Relaxed structures: Cmce Ba2PdF6(100) on Amm2 BaTiO3(100)

2 cells of Ba2PdF6(100) on 5 of BaTiO3(100), with [011] along [031]; the film is strained by +3.5% and +3.2% in the plane and −3.5% along its normal. The learned potential PET-MAD placed the film on the substrate, for up to three pairs of terminations. DFT then relaxed up to 6 Å on each side of the interface, with the rest of the substrate held and the rest of the film rigid, and the same atoms of each slab alone.

The strained slab of Cmce Ba2PdF6(100) alone (24 Ba, 72 F and 12 Pd atoms), relaxed in r2SCAN+rVV10:
108
Lattice="-8.0162 4.0134 0 -4.0345 -8.0268 0 0 0 38.4" pbc="T T F"
F -5.799 -3.825 7.202
F -2.353 -1.995 7.504
F -5.743 1.14 7.504
F -8.981 -1.152 7.651
Ba -3.395 -4.337 7.828
Ba -7.674 -3.12 8.601
Ba -3.936 -0.149 8.587
Ba -7.94 1.596 8.667
F -10.171 -4.375 9.342
F -6.595 -0.747 9.366
F -4.42 -2.545 9.534
F -4.326 -5.851 9.582
F -1.474 -0.327 9.595
F -7.824 -5.724 9.672
F -1.896 -3.736 9.947
Pd -9.165 -4.974 10.93
Pd -5.06 -7.003 10.973
Pd -3.269 -2.931 11.107
F -7.192 -2.819 11.239
Pd -7.096 -0.843 11.286
F -7.142 1.133 11.297
F -10.457 -4.187 12.21
F -4.603 -2.1 12.289
F -4.583 -5.675 12.37
F -1.813 -0.153 12.365
F -8.089 -5.532 12.486
F -2.18 -3.365 12.669
F -7.51 -0.906 13.187
Ba -6.174 -3.89 13.621
Ba -10.181 -1.885 13.619
Ba -4.156 0.122 13.619
Ba -8.164 2.13 13.621
F -7.134 -5.881 15.09
F -4.121 -4.878 15.09
F -11.243 -3.903 15.089
F -8.229 -2.901 15.092
F -5.217 -1.897 15.089
F -2.204 -0.895 15.092
F -9.125 0.139 15.09
F -6.112 1.142 15.09
Ba -5.179 -6.899 16.562
Ba -9.187 -4.891 16.559
Ba -3.161 -2.885 16.559
Ba -7.17 -0.879 16.562
F -4.91 -4.524 17.817
F -7.435 -3.255 17.818
F -10.805 -3.137 17.808
F -1.41 -1.248 17.818
F -4.78 -1.131 17.808
F -9.554 -0.622 17.815
F -3.529 1.385 17.815
F -6.901 1.496 17.817
Pd -6.173 -3.891 19.203
Pd -10.18 -1.883 19.203
Pd -4.155 0.123 19.203
Pd -8.164 2.129 19.203
F -4.911 -4.527 20.588
F -7.433 -3.259 20.591
F -10.813 -3.148 20.586
F -1.408 -1.252 20.591
F -4.787 -1.142 20.586
F -9.556 -0.625 20.596
F -3.531 1.382 20.596
F -6.902 1.493 20.588
Ba -5.177 -6.901 21.844
Ba -9.186 -4.894 21.846
Ba -3.161 -2.887 21.846
Ba -7.168 -0.881 21.844
F -7.134 -5.881 23.315
F -4.121 -4.878 23.315
F -11.242 -3.905 23.316
F -8.23 -2.9 23.314
F -5.217 -1.898 23.316
F -2.205 -0.893 23.314
F -9.125 0.139 23.315
F -6.112 1.143 23.315
Ba -6.174 -3.888 24.784
Ba -10.182 -1.883 24.787
Ba -4.157 0.124 24.787
Ba -8.165 2.132 24.784
F -4.551 -5.639 26.04
F -7.923 -5.527 26.042
F -10.448 -4.258 26.043
F -1.898 -3.52 26.042
F -4.422 -2.252 26.043
F -7.792 -2.134 26.033
F -1.767 -0.127 26.033
F -6.542 0.381 26.04
Pd -5.174 -6.901 27.41
Pd -9.185 -4.894 27.442
Pd -3.16 -2.887 27.442
Pd -7.165 -0.881 27.41
F -4.544 -5.644 28.783
F -7.889 -5.544 28.824
F -10.48 -4.247 28.824
F -1.864 -3.537 28.824
F -4.454 -2.24 28.824
F -7.798 -2.139 28.78
F -1.772 -0.132 28.78
F -6.534 0.376 28.783
Ba -6.173 -3.892 30.097
Ba -10.178 -1.886 30.097
Ba -4.153 0.121 30.097
Ba -8.164 2.128 30.097
F -4.065 -4.697 31.244
F -8.277 -3.094 31.248
F -2.252 -1.087 31.248
F -6.055 1.323 31.244

The interface (49 Ba, 72 F, 75 O, 12 Pd and 25 Ti atoms), relaxed in r2SCAN+rVV10:
233
Lattice="-8.0162 4.0134 0 -4.0345 -8.0268 0 0 0 57.6" pbc="T T F"
O -7.891 -5.929 6.878
O -3.878 -5.929 6.878
O -9.95 -3.867 6.879
O -5.936 -3.867 6.879
O -7.881 -1.916 6.878
O -3.867 -1.916 6.878
O -9.939 0.146 6.879
O -5.926 0.146 6.879
O -1.912 0.146 6.879
O -7.87 2.098 6.878
Ti -6.092 -6.077 6.999
Ti -10.095 -2.063 6.999
Ti -6.081 -2.063 6.999
Ti -2.068 -2.063 6.999
Ti -6.071 1.95 6.999
Ba -12.042 -4.007 8.796
Ba -8.029 -4.007 8.796
Ba -4.016 -4.007 8.796
Ba -8.018 0.006 8.796
Ba -4.005 0.006 8.796
O -5.973 -5.959 8.878
O -9.976 -1.945 8.878
O -5.963 -1.945 8.878
O -1.949 -1.945 8.878
O -5.952 2.068 8.878
Ti -6.096 -6.079 10.881
O -7.94 -5.962 10.864
O -3.927 -5.962 10.864
O -9.984 -3.913 10.865
O -5.971 -3.913 10.865
Ti -10.099 -2.066 10.881
Ti -6.086 -2.066 10.881
Ti -2.073 -2.066 10.881
O -7.93 -1.949 10.864
O -3.916 -1.949 10.864
O -9.974 0.1 10.865
O -5.96 0.1 10.865
O -1.947 0.1 10.865
Ti -6.075 1.947 10.881
O -7.919 2.064 10.864
O -5.981 -5.965 12.845
Ba -12.045 -4.008 12.845
Ba -8.032 -4.008 12.845
Ba -4.019 -4.008 12.845
O -9.984 -1.952 12.845
O -5.97 -1.952 12.845
O -1.957 -1.952 12.845
Ba -8.022 0.005 12.845
Ba -4.008 0.005 12.845
O -5.96 2.062 12.845
Ti -6.077 -6.061 14.831
O -7.961 -5.971 14.831
O -3.948 -5.971 14.831
O -9.995 -3.932 14.831
O -5.982 -3.932 14.831
Ti -10.08 -2.048 14.831
O -7.951 -1.958 14.831
Ti -6.067 -2.048 14.831
O -3.937 -1.958 14.831
Ti -2.054 -2.048 14.831
O -9.985 0.081 14.831
O -5.971 0.081 14.831
O -1.958 0.081 14.831
Ti -6.056 1.965 14.831
O -7.94 2.055 14.831
O -5.981 -5.965 16.817
Ba -12.045 -4.008 16.817
Ba -8.032 -4.008 16.817
Ba -4.019 -4.008 16.817
O -9.984 -1.952 16.817
O -5.97 -1.952 16.817
O -1.957 -1.952 16.817
Ba -8.022 0.005 16.817
Ba -4.008 0.005 16.817
O -5.96 2.062 16.817
Ti -6.077 -6.061 18.803
O -7.961 -5.971 18.803
O -3.948 -5.971 18.803
O -9.995 -3.932 18.803
O -5.982 -3.932 18.803
Ti -10.08 -2.048 18.803
O -7.951 -1.958 18.803
Ti -6.067 -2.048 18.803
O -3.937 -1.958 18.803
Ti -2.054 -2.048 18.803
O -9.985 0.081 18.803
O -5.971 0.081 18.803
O -1.958 0.081 18.803
Ti -6.056 1.965 18.803
O -7.94 2.055 18.803
O -5.94 2.061 20.748
O -5.984 -5.966 20.817
Ba -12.035 -4.01 20.769
Ba -8.033 -3.993 20.774
Ba -4.011 -4 20.776
O -5.966 -1.971 20.776
O -9.993 -1.949 20.758
O -1.964 -1.941 20.762
Ba -8.015 0.003 20.765
Ba -4.008 -0.001 20.77
O -7.951 2.035 22.747
O -7.945 -5.977 22.805
Ti -6.054 -6.038 22.796
O -3.981 -5.981 22.815
O -5.973 -3.954 22.841
O -1.988 -3.95 22.763
O -10.001 -3.941 22.759
Ti -2.027 -2.057 22.82
Ti -10.074 -2.031 22.83
O -7.946 -1.964 22.78
Ti -6.046 -2.029 22.832
O -3.947 -1.96 22.8
O -5.95 0.058 22.775
O -1.973 0.092 22.824
Ti -6.037 1.987 22.809
Ba -7.983 0.012 24.645
Ba -3.998 -0.001 24.644
Ba -8.005 3.995 24.647
Ba -8.04 -3.991 24.675
Ba -3.999 -3.98 24.709
O -1.936 -1.982 24.697
O -9.98 -1.947 24.694
O -5.95 2.063 24.656
O -5.963 -1.919 24.755
O -6.018 -5.985 24.919
F -4.19 -7.657 27.185
F -3.949 -2.997 27.196
F -7.543 0.118 27.192
F -7.997 -4.39 27.269
Ba -6.072 -6.053 27.609
Ba -5.777 -1.494 28.087
Ba -1.629 -3.138 28.293
F -2.644 -0.547 28.412
Ba -10.139 -3.846 28.463
F -8.416 -1.897 28.743
F -5.081 1.042 28.807
F -3.328 -5.274 28.87
F -5.855 -3.941 29.176
F -7.593 2.21 29.28
F -4.861 -7.374 30.393
Pd -4.374 -4.461 30.371
Pd -2.458 -0.48 30.404
Pd -6.111 1.566 30.412
F -4.129 -1.571 30.452
F -8.363 -0.02 30.633
Pd -8.398 -1.994 30.722
F -8.691 -3.964 30.831
F -2.943 -4.956 31.628
F -4.63 1.003 31.567
F -5.399 -3.724 31.89
F -7.075 2.186 32.025
F -2.292 -0.525 32.365
F -8.3 -2.01 32.668
Ba -7.37 -5.208 32.94
Ba -11.377 -3.202 32.938
Ba -5.352 -1.195 32.938
Ba -9.36 0.812 32.94
F -5.317 -6.195 34.409
F -9.425 -4.219 34.41
F -6.414 -3.214 34.408
F -3.4 -2.212 34.41
F -10.321 -1.178 34.408
F -7.308 -0.175 34.409
F -4.295 0.828 34.408
F -8.404 2.806 34.408
Ba -4.358 -4.202 35.877
Ba -8.366 -2.197 35.881
Ba -2.34 -0.19 35.881
Ba -6.348 1.818 35.877
F -6.106 -5.841 37.135
F -8.631 -4.572 37.137
F -2.606 -2.566 37.137
F -5.976 -2.448 37.127
F -10.751 -1.939 37.134
F -4.725 0.067 37.134
F -8.097 0.179 37.135
F -7.967 3.572 37.127
Pd -7.369 -5.208 38.521
Pd -11.377 -3.201 38.521
Pd -5.351 -1.194 38.521
Pd -9.36 0.812 38.521
F -6.107 -5.844 39.907
F -8.629 -4.576 39.91
F -2.604 -2.57 39.91
F -5.983 -2.459 39.904
F -10.753 -1.942 39.915
F -4.727 0.064 39.915
F -8.098 0.176 39.907
F -7.974 3.561 39.904
Ba -4.357 -4.204 41.164
Ba -8.364 -2.199 41.163
Ba -2.339 -0.192 41.163
Ba -6.348 1.816 41.164
F -5.317 -6.195 42.633
F -9.426 -4.218 42.632
F -6.413 -3.215 42.635
F -3.401 -2.211 42.632
F -10.321 -1.179 42.634
F -7.308 -0.175 42.633
F -4.296 0.828 42.634
F -8.404 2.805 42.635
Ba -7.37 -5.205 44.102
Ba -11.378 -3.2 44.105
Ba -5.353 -1.193 44.105
Ba -9.361 0.815 44.102
F -5.747 -6.956 45.358
F -3.094 -4.838 45.36
F -5.618 -3.569 45.362
F -8.989 -3.452 45.352
F -2.963 -1.445 45.352
F -7.738 -0.936 45.358
F -5.085 1.182 45.36
F -7.609 2.451 45.362
Pd -8.361 -2.198 46.728
Pd -2.336 -0.192 46.728
Pd -4.356 -4.205 46.76
Pd -6.347 1.816 46.76
F -5.74 -6.962 48.102
F -3.06 -4.854 48.143
F -5.651 -3.558 48.143
F -8.994 -3.456 48.099
F -2.969 -1.45 48.099
F -7.731 -0.941 48.102
F -5.051 1.166 48.143
F -7.641 2.462 48.143
Ba -7.37 -5.209 49.416
Ba -11.374 -3.203 49.416
Ba -5.349 -1.196 49.416
Ba -9.36 0.811 49.416
F -5.261 -6.015 50.562
F -9.473 -4.411 50.567
F -3.448 -2.405 50.567
F -7.252 0.006 50.562
